Relaxed structures from a DFT study of F at the Σ5 (001) twist grain boundary in fcc Rh

They can include metastable forms and reference structures, such as a clean host or a free molecule. Learned potentials proposed many of the starting structures, and made any amorphous part.

A periodic cell (FRh149), relaxed in r2SCAN with the first 20 atoms held:
150
Lattice="6.0093 6.0093 0 -6.0093 6.0093 0 -1.7949 2.9904 29.013" pbc="T T T"
Rh 1.199 3.612 0.053
Rh 1.199 9.621 0.053
Rh -1.803 6.61 1.849
Rh 4.206 6.611 1.849
Rh 0.623 1.818 2.097
Rh -0.586 4.186 2.097
Rh -4.228 5.393 2.096
Rh 1.781 5.392 2.096
Rh 0.623 7.827 2.097
Rh -3.02 9.035 2.098
Rh 2.989 9.035 2.098
Rh -0.586 10.195 2.097
Rh -1.814 4.178 28.816
Rh -4.18 5.386 28.814
Rh -3.021 7.82 28.818
Rh 2.988 7.82 28.818
Rh -5.389 9.029 28.817
Rh 0.62 9.029 28.817
Rh -1.814 10.187 28.816
Rh -4.18 11.394 28.814
Rh -1.209 2.384 3.917
Rh -2.403 4.817 3.913
Rh 3.606 4.818 3.915
Rh -0.016 6.01 3.918
Rh -3.598 7.205 3.92
Rh 2.41 7.202 3.918
Rh -1.208 8.397 3.915
Rh -0.013 12.017 3.918
Rh 1.198 3.603 3.957
Rh 1.201 9.611 3.956
Rh 0.593 1.786 5.831
Rh -0.616 4.201 5.831
Rh -4.207 5.407 5.835
Rh 1.795 5.408 5.834
Rh -1.808 6.604 5.83
Rh 4.2 6.6 5.832
Rh 0.594 7.798 5.833
Rh -3.003 9.005 5.831
Rh 3.007 9 5.83
Rh -0.612 10.211 5.828
Rh -1.204 2.389 7.729
Rh 1.187 3.594 7.734
Rh -2.417 4.79 7.73
Rh -0.02 5.999 7.737
Rh -3.608 7.206 7.731
Rh 2.399 7.194 7.74
Rh -1.204 8.412 7.735
Rh 1.201 9.6 7.739
Rh -2.419 10.801 7.727
Rh -0.006 12.006 7.732
Rh -0.609 4.193 9.637
Rh -4.22 5.401 9.633
Rh 1.792 5.394 9.632
Rh -1.82 6.588 9.63
Rh 4.202 6.585 9.634
Rh -5.41 7.795 9.648
Rh 0.596 7.793 9.628
Rh -3.033 9.002 9.64
Rh 2.989 9.005 9.636
Rh -0.615 10.202 9.625
Rh -1.193 2.385 11.507
Rh -2.433 4.796 11.537
Rh 0.002 5.989 11.533
Rh 2.388 7.179 11.529
Rh -1.223 8.397 11.498
Rh 1.191 9.616 11.535
Rh -2.437 10.786 11.545
Rh 0.011 12.006 11.549
Rh 1.183 3.581 11.56
Rh -3.653 7.187 11.568
Rh -1.801 6.608 13.34
Rh 4.198 6.596 13.314
Rh -0.64 4.212 13.355
Rh 0.57 7.817 13.35
Rh -3.006 8.943 13.378
Rh 3.012 8.963 13.361
Rh -0.637 10.185 13.359
Rh -4.202 5.338 13.566
Rh 1.806 5.396 13.59
F -5.886 7.802 13.986
Rh -1.172 8.421 15.41
Rh -1.305 2.498 15.493
Rh -4.637 7.179 15.52
Rh 0.048 4.839 15.644
Rh 1.243 7.21 15.643
Rh 0.03 10.853 15.642
Rh -2.404 12.018 15.641
Rh -2.358 5.98 15.652
Rh -3.594 9.655 15.652
Rh 2.374 9.658 15.664
Rh -0.578 12.655 17.435
Rh -1.78 4.208 17.483
Rh 1.823 5.422 17.506
Rh -4.197 5.454 17.482
Rh -0.583 6.637 17.476
Rh -2.98 7.828 17.455
Rh 3.028 7.829 17.48
Rh -5.392 9.018 17.451
Rh 0.602 9.023 17.475
Rh -1.774 10.22 17.468
Rh -1.178 2.412 19.379
Rh 0.01 4.816 19.379
Rh -2.384 6.025 19.377
Rh -4.795 7.231 19.378
Rh 1.216 7.234 19.383
Rh -1.185 8.424 19.383
Rh -3.584 9.613 19.373
Rh 2.421 9.625 19.378
Rh 0.013 10.834 19.373
Rh -2.376 12.036 19.378
Rh -1.794 4.215 21.278
Rh -4.192 5.419 21.281
Rh 1.822 5.417 21.273
Rh -0.584 6.615 21.281
Rh -2.992 7.817 21.283
Rh 3.023 7.816 21.281
Rh -5.395 9.028 21.278
Rh 0.615 9.029 21.278
Rh -1.791 10.225 21.274
Rh -0.579 12.628 21.285
Rh 0.02 4.813 23.181
Rh -2.39 6.008 23.183
Rh -4.796 7.223 23.184
Rh 1.213 7.221 23.18
Rh -7.204 8.419 23.179
Rh -1.195 8.416 23.177
Rh -3.592 9.621 23.179
Rh 2.415 9.618 23.18
Rh 0.017 10.821 23.183
Rh -2.39 12.019 23.181
Rh -1.785 4.209 25.083
Rh -4.199 5.417 25.082
Rh -0.592 6.611 25.079
Rh -2.992 7.806 25.079
Rh 3.016 7.806 25.079
Rh -5.406 9.013 25.082
Rh 0.602 9.012 25.081
Rh -1.784 10.22 25.082
Rh -4.198 11.426 25.081
Rh -0.592 12.622 25.08
Rh 0.004 4.818 26.997
Rh -2.384 6.011 26.995
Rh -4.813 7.204 26.996
Rh 1.196 7.204 26.997
Rh -7.201 8.397 26.997
Rh -1.191 8.397 26.997
Rh -3.598 9.612 26.959
Rh 2.411 9.612 26.959
Rh 0.004 10.827 26.998
Rh -2.384 12.02 26.996

A periodic cell (FRh149), relaxed in r2SCAN with the first 20 atoms held:
150
Lattice="6.0093 6.0093 0 -6.0093 6.0093 0 -1.7949 2.9904 29.013" pbc="T T T"
Rh 1.199 3.612 0.053
Rh 1.199 9.621 0.053
Rh -1.803 6.61 1.849
Rh 4.206 6.611 1.849
Rh 0.623 1.818 2.097
Rh -0.586 4.186 2.097
Rh -4.228 5.393 2.096
Rh 1.781 5.392 2.096
Rh 0.623 7.827 2.097
Rh -3.02 9.035 2.098
Rh 2.989 9.035 2.098
Rh -0.586 10.195 2.097
Rh -1.814 4.178 28.816
Rh -4.18 5.386 28.814
Rh -3.021 7.82 28.818
Rh 2.988 7.82 28.818
Rh -5.389 9.029 28.817
Rh 0.62 9.029 28.817
Rh -1.814 10.187 28.816
Rh -4.18 11.394 28.814
Rh -1.204 2.393 3.915
Rh -2.4 4.823 3.917
Rh 3.612 4.823 3.916
Rh -0.011 6.013 3.916
Rh -3.593 7.209 3.916
Rh 2.417 7.207 3.917
Rh -1.204 8.402 3.912
Rh -0.008 12.023 3.918
Rh 1.205 3.609 3.955
Rh 1.205 9.616 3.953
Rh 0.604 1.799 5.83
Rh -0.605 4.211 5.829
Rh -4.199 5.419 5.832
Rh 1.81 5.42 5.832
Rh -1.798 6.613 5.828
Rh 4.213 6.612 5.829
Rh 0.603 7.808 5.827
Rh -2.993 9.015 5.828
Rh 3.016 9.013 5.828
Rh -0.604 10.221 5.827
Rh -1.188 2.408 7.729
Rh 1.203 3.613 7.731
Rh -2.407 4.809 7.724
Rh 0.005 6.013 7.73
Rh -3.592 7.223 7.731
Rh 2.413 7.218 7.726
Rh -1.189 8.418 7.727
Rh 1.202 9.62 7.734
Rh -2.404 10.815 7.73
Rh 0.009 12.021 7.727
Rh -0.588 4.216 9.631
Rh -4.195 5.416 9.627
Rh 1.81 5.414 9.627
Rh -1.793 6.612 9.628
Rh 4.206 6.616 9.627
Rh -5.397 7.811 9.633
Rh 0.615 7.818 9.632
Rh -2.999 9.019 9.632
Rh 3.01 9.027 9.628
Rh -0.594 10.228 9.632
Rh -1.194 2.412 11.502
Rh 0.03 6.003 11.534
Rh -3.61 7.202 11.534
Rh 2.406 7.212 11.542
Rh -1.188 8.42 11.528
Rh 1.229 9.639 11.535
Rh -2.404 10.841 11.531
Rh 0.016 12.023 11.542
Rh 1.231 3.616 11.555
Rh -2.395 4.833 11.553
Rh 0.65 7.83 13.349
Rh -3.023 9.029 13.347
Rh -0.587 10.257 13.34
Rh -0.604 4.188 13.364
Rh -1.784 6.575 13.352
Rh 4.228 6.639 13.37
Rh -5.422 7.837 13.372
Rh 3.041 9.007 13.365
Rh -4.201 5.411 13.609
Rh 1.81 5.414 13.606
F -1.348 8.323 14.758
Rh -1.205 2.39 15.426
Rh 1.237 7.187 15.644
Rh -3.672 9.612 15.647
Rh -0.001 10.839 15.646
Rh -0.001 4.83 15.668
Rh -2.424 5.939 15.651
Rh -4.783 7.18 15.664
Rh 2.358 9.609 15.661
Rh -2.42 11.968 15.659
Rh -1.81 4.178 17.482
Rh -4.215 5.39 17.512
Rh 1.795 5.394 17.511
Rh -0.613 6.624 17.465
Rh -2.991 7.803 17.47
Rh 3.007 7.798 17.48
Rh -5.426 8.997 17.484
Rh 0.566 8.991 17.461
Rh -1.807 10.173 17.462
Rh -0.611 12.614 17.481
Rh -1.208 2.389 19.392
Rh -0.012 4.792 19.387
Rh -2.404 6.001 19.384
Rh -4.817 7.202 19.388
Rh 1.19 7.203 19.385
Rh -1.207 8.399 19.377
Rh -3.604 9.595 19.384
Rh 2.4 9.593 19.385
Rh -0.014 10.797 19.384
Rh -2.404 12.007 19.386
Rh -1.819 4.192 21.281
Rh -4.211 5.396 21.285
Rh 1.799 5.396 21.286
Rh -0.601 6.597 21.287
Rh -3.009 7.795 21.283
Rh 3.003 7.786 21.281
Rh -5.416 9.013 21.281
Rh 0.597 9.004 21.283
Rh -1.81 10.204 21.283
Rh -0.592 12.609 21.286
Rh 0.001 4.796 23.186
Rh -2.406 5.991 23.185
Rh -4.809 7.208 23.187
Rh 1.2 7.204 23.186
Rh -7.219 8.401 23.181
Rh -1.21 8.401 23.18
Rh -3.608 9.605 23.182
Rh 2.401 9.601 23.184
Rh 0.005 10.806 23.186
Rh -2.403 12.001 23.187
Rh -1.794 4.197 25.084
Rh -4.209 5.406 25.087
Rh -0.603 6.6 25.081
Rh -3.003 7.796 25.081
Rh 3.007 7.795 25.083
Rh -5.417 9.002 25.084
Rh 0.593 9 25.083
Rh -1.793 10.207 25.084
Rh -4.209 11.415 25.087
Rh -0.601 12.61 25.082
Rh -0.001 4.812 26.997
Rh -2.389 6.005 26.997
Rh -4.818 7.199 26.997
Rh 1.19 7.199 26.998
Rh -7.205 8.391 27
Rh -1.196 8.392 26.999
Rh -3.603 9.606 26.96
Rh 2.406 9.606 26.96
Rh -0.001 10.821 26.999
Rh -2.389 12.014 26.996

A periodic cell (FRh149), relaxed in r2SCAN with the first 20 atoms held:
150
Lattice="6.0093 6.0093 0 -6.0093 6.0093 0 -1.7949 2.9904 29.013" pbc="T T T"
Rh 1.199 3.612 0.053
Rh 1.199 9.621 0.053
Rh -1.803 6.61 1.849
Rh 4.206 6.611 1.849
Rh 0.623 1.818 2.097
Rh -0.586 4.186 2.097
Rh -4.228 5.393 2.096
Rh 1.781 5.392 2.096
Rh 0.623 7.827 2.097
Rh -3.02 9.035 2.098
Rh 2.989 9.035 2.098
Rh -0.586 10.195 2.097
Rh -1.814 4.178 28.816
Rh -4.18 5.386 28.814
Rh -3.021 7.82 28.818
Rh 2.988 7.82 28.818
Rh -5.389 9.029 28.817
Rh 0.62 9.029 28.817
Rh -1.814 10.187 28.816
Rh -4.18 11.394 28.814
Rh -1.204 2.392 3.921
Rh -2.402 4.823 3.914
Rh 3.609 4.821 3.919
Rh -0.012 6.011 3.919
Rh -3.595 7.208 3.92
Rh 2.416 7.204 3.914
Rh -1.205 8.4 3.915
Rh -0.012 12.022 3.919
Rh 1.203 3.606 3.957
Rh 1.204 9.617 3.957
Rh 0.597 1.788 5.838
Rh -0.603 4.206 5.836
Rh -4.2 5.416 5.833
Rh 1.803 5.414 5.832
Rh -1.796 6.611 5.832
Rh 4.197 6.615 5.84
Rh 0.601 7.808 5.829
Rh -2.994 9.008 5.83
Rh 3.017 9.022 5.834
Rh -0.61 10.217 5.83
Rh -1.194 2.407 7.725
Rh -2.401 4.822 7.75
Rh 0.009 6.006 7.729
Rh -3.601 7.213 7.729
Rh 2.401 7.223 7.736
Rh -1.19 8.415 7.75
Rh 1.201 9.62 7.734
Rh -2.41 10.817 7.726
Rh -0.006 12.009 7.738
Rh 1.221 3.596 7.757
Rh -0.592 4.203 9.635
Rh -4.212 5.406 9.635
Rh 1.8 5.416 9.635
Rh -1.803 6.567 9.614
Rh 4.193 6.61 9.628
Rh -5.415 7.801 9.631
Rh 0.634 7.811 9.63
Rh -3.038 9.036 9.622
Rh 3.002 9.023 9.634
Rh -0.59 10.244 9.63
F -1.455 8.318 11.101
Rh -1.209 2.403 11.512
Rh 1.211 9.624 11.549
Rh 1.213 3.603 11.558
Rh -2.402 4.823 11.553
Rh 0.024 5.979 11.555
Rh -3.676 7.166 11.569
Rh 2.38 7.213 11.55
Rh -2.426 10.858 11.558
Rh -0.004 12.002 11.553
Rh -1.784 6.69 13.326
Rh 0.505 7.838 13.312
Rh -2.924 8.986 13.324
Rh -0.632 10.13 13.312
Rh -0.632 4.191 13.377
Rh 4.221 6.624 13.375
Rh -5.436 7.838 13.383
Rh 3.012 8.99 13.371
Rh -4.216 5.401 13.601
Rh 1.795 5.412 13.597
Rh -1.203 2.397 15.415
Rh -1.199 8.407 15.394
Rh -2.415 5.966 15.611
Rh 1.237 7.195 15.603
Rh -3.641 9.621 15.605
Rh 0.011 10.843 15.61
Rh 0.018 4.817 15.658
Rh -4.788 7.186 15.655
Rh 2.385 9.626 15.655
Rh -2.42 11.996 15.657
Rh -1.799 4.19 17.468
Rh -4.205 5.401 17.488
Rh 1.804 5.402 17.486
Rh -0.599 6.622 17.451
Rh -2.986 7.806 17.454
Rh 3.012 7.81 17.468
Rh -5.413 9.003 17.468
Rh 0.585 9.006 17.454
Rh -1.803 10.191 17.451
Rh -0.603 12.62 17.468
Rh -1.199 2.396 19.381
Rh -0.004 4.801 19.373
Rh -2.392 6.007 19.372
Rh -4.806 7.209 19.375
Rh 1.199 7.213 19.375
Rh -1.199 8.406 19.371
Rh -3.6 9.599 19.372
Rh 2.406 9.603 19.374
Rh -0.009 10.806 19.373
Rh -2.397 12.012 19.373
Rh -1.807 4.201 21.273
Rh -4.204 5.402 21.276
Rh 1.805 5.402 21.277
Rh -0.593 6.604 21.28
Rh -3.001 7.799 21.274
Rh 3.007 7.798 21.273
Rh -5.407 9.013 21.273
Rh 0.602 9.013 21.274
Rh -1.806 10.209 21.275
Rh -0.592 12.612 21.278
Rh 0.007 4.8 23.179
Rh -2.401 5.997 23.18
Rh -4.806 7.211 23.179
Rh 1.204 7.21 23.179
Rh -7.215 8.406 23.175
Rh -1.205 8.406 23.176
Rh -3.603 9.608 23.176
Rh 2.406 9.607 23.176
Rh 0.009 10.81 23.179
Rh -2.4 12.006 23.179
Rh -1.791 4.201 25.08
Rh -4.206 5.409 25.08
Rh -0.599 6.603 25.078
Rh -3 7.799 25.078
Rh 3.01 7.798 25.078
Rh -5.413 9.005 25.08
Rh 0.597 9.004 25.08
Rh -1.79 10.211 25.08
Rh -4.206 11.419 25.08
Rh -0.599 12.613 25.078
Rh 0 4.814 26.996
Rh -2.388 6.007 26.995
Rh -4.816 7.2 26.995
Rh 1.193 7.2 26.995
Rh -7.204 8.393 26.997
Rh -1.194 8.393 26.996
Rh -3.601 9.608 26.957
Rh 2.407 9.607 26.957
Rh 0 10.823 26.996
Rh -2.387 12.016 26.995

A periodic cell (FRh150), relaxed in r2SCAN with the first 20 atoms held:
151
Lattice="6.0093 6.0093 0 -6.0093 6.0093 0 -1.7949 2.9904 29.013" pbc="T T T"
Rh 1.199 3.612 0.053
Rh 1.199 9.621 0.053
Rh -1.803 6.61 1.849
Rh 4.206 6.611 1.849
Rh 0.623 1.818 2.097
Rh -0.586 4.186 2.097
Rh -4.228 5.393 2.096
Rh 1.781 5.392 2.096
Rh 0.623 7.827 2.097
Rh -3.02 9.035 2.098
Rh 2.989 9.035 2.098
Rh -0.586 10.195 2.097
Rh -1.814 4.178 28.816
Rh -4.18 5.386 28.814
Rh -3.021 7.82 28.818
Rh 2.988 7.82 28.818
Rh -5.389 9.029 28.817
Rh 0.62 9.029 28.817
Rh -1.814 10.187 28.816
Rh -4.18 11.394 28.814
Rh -1.213 2.396 3.907
Rh 1.195 3.611 3.948
Rh -2.408 4.828 3.908
Rh 3.602 4.827 3.908
Rh -0.02 6.018 3.909
Rh -3.603 7.212 3.909
Rh 2.409 7.212 3.91
Rh -1.214 8.404 3.906
Rh 1.195 9.621 3.947
Rh -0.021 12.027 3.909
Rh 0.582 1.806 5.816
Rh -0.625 4.221 5.815
Rh -4.22 5.427 5.818
Rh 1.788 5.427 5.816
Rh -1.817 6.622 5.814
Rh 4.19 6.619 5.817
Rh 0.586 7.817 5.815
Rh -3.014 9.023 5.817
Rh 2.998 9.023 5.817
Rh -0.624 10.227 5.817
Rh -1.224 2.423 7.71
Rh 1.171 3.622 7.713
Rh -2.431 4.822 7.709
Rh -0.022 6.027 7.71
Rh -3.626 7.231 7.709
Rh 2.386 7.232 7.713
Rh -1.218 8.43 7.706
Rh 1.18 9.633 7.713
Rh -2.436 10.827 7.709
Rh -0.026 12.032 7.709
Rh -0.631 4.24 9.607
Rh -4.228 5.438 9.609
Rh 1.766 5.431 9.606
Rh -1.832 6.635 9.6
Rh 4.175 6.621 9.601
Rh -5.443 7.824 9.597
Rh 0.571 7.834 9.614
Rh -3.048 9.033 9.598
Rh 2.965 9.041 9.615
Rh -0.618 10.24 9.605
Rh -1.23 2.446 11.474
Rh 1.172 3.619 11.502
Rh -2.447 4.837 11.524
Rh -0.03 6.033 11.51
Rh -3.646 7.213 11.518
Rh 2.352 7.239 11.489
Rh -1.245 8.452 11.475
Rh 1.155 9.664 11.529
Rh -2.447 10.835 11.488
Rh -0.026 12.037 11.515
Rh -0.67 4.217 13.335
Rh -1.851 6.668 13.344
Rh 4.167 6.66 13.276
Rh -3.048 9.021 13.333
Rh 2.975 9.038 13.333
Rh 1.831 5.39 13.448
Rh -5.461 7.835 13.352
Rh 0.513 7.905 13.371
Rh -0.693 10.255 13.392
Rh -4.231 5.445 13.596
Rh -0.001 6.081 15.122
Rh 2.144 7.334 15.216
Rh -1.273 2.143 15.391
Rh -1.204 8.416 15.422
F 0.091 3.984 15.537
Rh -2.171 11.612 15.53
Rh -2.458 6.021 15.716
Rh -4.791 7.147 15.68
Rh -3.589 9.502 15.709
Rh 2.534 9.734 15.722
Rh 0.195 10.743 15.691
Rh 1.868 5.437 17.407
Rh -0.561 6.592 17.549
Rh 0.681 8.909 17.455
Rh -1.724 10.107 17.514
Rh -0.58 12.553 17.5
Rh -1.752 4.196 17.581
Rh -4.152 5.381 17.591
Rh -2.964 7.776 17.559
Rh 3.089 7.801 17.557
Rh -5.376 8.942 17.565
Rh -1.151 2.371 19.426
Rh 0.056 4.789 19.395
Rh -2.35 5.988 19.446
Rh -4.782 7.192 19.429
Rh 1.248 7.167 19.391
Rh -1.143 8.373 19.43
Rh -3.56 9.601 19.396
Rh 2.445 9.569 19.424
Rh 0.023 10.761 19.41
Rh -2.364 11.984 19.393
Rh -1.765 4.177 21.315
Rh -4.171 5.382 21.297
Rh 1.844 5.382 21.321
Rh -0.549 6.584 21.323
Rh -2.972 7.788 21.306
Rh 3.039 7.771 21.311
Rh -5.372 9.002 21.307
Rh 0.645 8.988 21.305
Rh -1.778 10.182 21.304
Rh -0.571 12.577 21.3
Rh 0.034 4.784 23.208
Rh -2.377 5.982 23.202
Rh -4.782 7.193 23.2
Rh 1.231 7.195 23.21
Rh -7.186 8.384 23.201
Rh -1.182 8.389 23.204
Rh -3.578 9.591 23.208
Rh 2.437 9.588 23.201
Rh 0.036 10.791 23.201
Rh -2.373 11.988 23.209
Rh -1.772 4.191 25.099
Rh -4.186 5.397 25.095
Rh -0.583 6.595 25.095
Rh -2.985 7.786 25.098
Rh 3.031 7.786 25.099
Rh -5.398 8.991 25.099
Rh 0.616 8.994 25.097
Rh -1.772 10.198 25.1
Rh -4.189 11.408 25.1
Rh -0.579 12.598 25.093
Rh 0.008 4.808 27.005
Rh -2.378 6 27.005
Rh -4.807 7.194 27.005
Rh 1.2 7.194 27.005
Rh -7.194 8.385 27.008
Rh -1.186 8.386 27.006
Rh -3.594 9.603 26.967
Rh 2.416 9.602 26.967
Rh 0.01 10.817 27.005
Rh -2.377 12.011 27.005

A periodic cell (FRh149), relaxed in r2SCAN with the first 20 atoms held:
150
Lattice="6.0093 6.0093 0 -6.0093 6.0093 0 -1.7949 2.9904 29.013" pbc="T T T"
Rh 1.199 3.612 0.053
Rh 1.199 9.621 0.053
Rh -1.803 6.61 1.849
Rh 4.206 6.611 1.849
Rh 0.623 1.818 2.097
Rh -0.586 4.186 2.097
Rh -4.228 5.393 2.096
Rh 1.781 5.392 2.096
Rh 0.623 7.827 2.097
Rh -3.02 9.035 2.098
Rh 2.989 9.035 2.098
Rh -0.586 10.195 2.097
Rh -1.814 4.178 28.816
Rh -4.18 5.386 28.814
Rh -3.021 7.82 28.818
Rh 2.988 7.82 28.818
Rh -5.389 9.029 28.817
Rh 0.62 9.029 28.817
Rh -1.814 10.187 28.816
Rh -4.18 11.394 28.814
Rh -1.203 2.389 3.916
Rh -2.396 4.818 3.918
Rh 3.611 4.819 3.917
Rh -0.01 6.009 3.918
Rh -3.593 7.203 3.918
Rh 2.418 7.204 3.917
Rh -1.203 8.397 3.914
Rh -0.01 12.019 3.917
Rh 1.206 3.603 3.955
Rh 1.207 9.613 3.955
Rh 0.605 1.787 5.832
Rh -0.601 4.202 5.833
Rh -4.2 5.409 5.836
Rh 1.812 5.411 5.834
Rh -1.798 6.603 5.831
Rh 4.213 6.604 5.83
Rh 0.605 7.799 5.829
Rh -2.992 9.005 5.829
Rh 3.019 9.007 5.83
Rh -0.604 10.212 5.828
Rh -1.188 2.396 7.73
Rh 1.204 3.599 7.733
Rh -2.404 4.795 7.734
Rh 0.009 6.003 7.731
Rh -3.591 7.206 7.735
Rh 2.419 7.208 7.731
Rh -1.187 8.405 7.727
Rh 1.204 9.606 7.734
Rh -2.401 10.802 7.732
Rh 0.006 12.008 7.736
Rh -0.589 4.206 9.63
Rh -4.198 5.393 9.639
Rh 1.815 5.4 9.632
Rh -1.79 6.596 9.633
Rh 4.213 6.592 9.629
Rh -5.388 7.801 9.635
Rh 0.622 7.799 9.636
Rh -2.996 9.003 9.633
Rh 3.004 9.003 9.636
Rh -0.59 10.205 9.639
Rh -1.194 2.39 11.502
Rh 1.22 3.599 11.53
Rh -2.401 4.806 11.536
Rh -3.595 7.183 11.542
Rh -1.155 8.384 11.54
Rh -2.394 10.805 11.538
Rh 0.024 12.003 11.541
Rh 0.033 5.997 11.553
Rh 2.41 7.182 11.56
Rh 1.217 9.607 11.559
Rh -0.595 4.179 13.357
Rh -1.775 6.598 13.38
Rh 4.231 6.619 13.369
Rh -5.416 7.824 13.36
Rh 0.544 7.806 13.438
Rh -2.976 8.971 13.357
Rh 3.061 9.015 13.352
Rh -0.615 10.194 13.371
Rh 1.83 5.331 13.551
Rh -4.206 5.407 13.6
F 1.551 7.575 15.246
Rh -1.189 2.41 15.421
Rh -1.274 8.428 15.434
Rh -3.649 9.656 15.645
Rh 0.015 4.855 15.652
Rh -2.445 5.956 15.661
Rh -4.797 7.191 15.658
Rh 2.377 9.63 15.659
Rh -0.008 10.843 15.665
Rh -2.427 12.023 15.66
Rh -0.598 6.643 17.436
Rh -1.805 4.2 17.477
Rh -4.216 5.412 17.52
Rh 1.781 5.45 17.482
Rh -2.995 7.82 17.467
Rh 3.014 7.817 17.511
Rh -5.43 9.03 17.466
Rh 0.568 9.01 17.483
Rh -1.82 10.208 17.467
Rh -0.612 12.642 17.481
Rh -1.203 2.414 19.386
Rh -0.015 4.821 19.374
Rh -2.406 6.019 19.386
Rh -4.817 7.228 19.381
Rh 1.185 7.221 19.369
Rh -1.208 8.417 19.378
Rh -3.61 9.618 19.373
Rh 2.396 9.611 19.384
Rh -0.021 10.818 19.383
Rh -2.411 12.025 19.38
Rh -1.812 4.211 21.283
Rh -4.201 5.417 21.277
Rh 1.794 5.41 21.282
Rh -0.603 6.616 21.284
Rh -3.015 7.824 21.272
Rh 2.998 7.807 21.281
Rh -5.427 9.02 21.272
Rh 0.595 9.022 21.28
Rh -1.816 10.219 21.283
Rh -0.599 12.611 21.279
Rh 0 4.807 23.183
Rh -2.408 6.008 23.184
Rh -4.814 7.22 23.181
Rh 1.198 7.217 23.182
Rh -7.222 8.411 23.181
Rh -1.212 8.414 23.179
Rh -3.61 9.615 23.182
Rh 2.401 9.616 23.179
Rh 0.005 10.818 23.182
Rh -2.404 12.012 23.182
Rh -1.795 4.207 25.085
Rh -4.21 5.415 25.082
Rh -0.603 6.61 25.078
Rh -3.005 7.804 25.08
Rh 3.006 7.801 25.079
Rh -5.418 9.009 25.082
Rh 0.594 9.01 25.081
Rh -1.795 10.215 25.086
Rh -4.211 11.423 25.081
Rh -0.602 12.617 25.08
Rh -0.001 4.817 26.998
Rh -2.39 6.009 26.995
Rh -4.819 7.203 26.998
Rh 1.191 7.202 26.997
Rh -7.207 8.396 26.997
Rh -1.196 8.394 26.998
Rh -3.604 9.61 26.958
Rh 2.404 9.61 26.959
Rh -0.002 10.825 26.996
Rh -2.39 12.018 26.996
